Relaxed point defects in Fr2Pd3Se4 (Fmmm)

Each is one defect in a periodic cell, named by the atoms that it adds and removes. Nearby atoms may have rearranged, and its site needn't be the most stable one. Unless it was free, the lattice is the bulk crystal's, which may come from another functional.

One Se vacancy (Fr16Pd24Se31), relaxed in r2SCAN:
71
Lattice="-6.5904 11.2325 0 0 -22.465 0 0 11.2325 14.8608" pbc="T T T"
Pd -3.263 -16.862 0.036
Pd -4.956 -13.963 0.04
Pd -1.657 -14.03 0.027
Pd 0 -11.209 0.032
Pd -1.693 -8.421 0.037
Pd -3.328 -5.629 0.036
Pd -4.933 -2.797 0.027
Pd -1.634 -2.731 0.04
Pd -4.898 2.811 0.037
Se -3.309 -14.953 1.629
Se 0 -13.108 1.622
Se 0 -9.319 1.632
Se -3.443 -7.565 1.606
Se -3.281 -3.72 1.629
Se 0 -1.675 1.614
Se -3.148 3.668 1.606
Fr 0 -16.889 2.279
Fr -3.305 -11.207 2.298
Fr 0 -5.583 2.272
Fr -3.286 0.025 2.298
Fr 0 -11.247 5.108
Fr -3.292 -5.639 5.092
Fr 0 -0.043 5.142
Fr -3.298 5.594 5.092
Se 0 -14.984 5.822
Se -3.295 -9.371 5.825
Se 0 -7.514 5.826
Se 0 -3.752 5.825
Se -3.297 -1.901 5.827
Se -3.296 1.862 5.825
Se 0 3.706 5.814
Se -3.293 9.331 5.827
Pd -1.648 -8.441 7.429
Pd 0 -5.633 7.431
Pd -4.943 -2.83 7.429
Pd -1.648 -2.826 7.43
Pd -3.295 -0.019 7.431
Pd -4.943 2.792 7.429
Pd -1.647 2.788 7.425
Pd 0 5.593 7.419
Pd -4.943 8.407 7.43
Pd -1.648 8.403 7.429
Pd -3.295 11.214 7.431
Pd -4.944 14.02 7.425
Se 0 -14.996 9.029
Se -3.297 -9.364 9.033
Se 0 -7.516 9.033
Se 0 -3.748 9.035
Se -3.295 -1.903 9.035
Se -3.293 1.868 9.033
Se 0 3.715 9.028
Se -3.295 9.329 9.035
Fr 0 -11.261 9.719
Fr -3.296 -5.635 9.742
Fr -3.294 5.598 9.742
Fr 0 -0.013 9.753
Fr 0 -5.558 12.555
Fr -3.269 0.001 12.553
Fr 0 5.637 12.573
Fr -3.322 11.234 12.553
Se 0 -9.324 13.145
Se -3.332 -3.728 13.311
Se 0 -1.866 13.287
Se 0 1.928 13.313
Se -3.288 3.755 13.269
Se -3.259 7.505 13.311
Se 0 9.39 13.28
Se -3.302 14.988 13.269
Pd 0 -11.079 14.749
Pd -1.546 -8.455 14.729
Pd -5.044 2.777 14.729
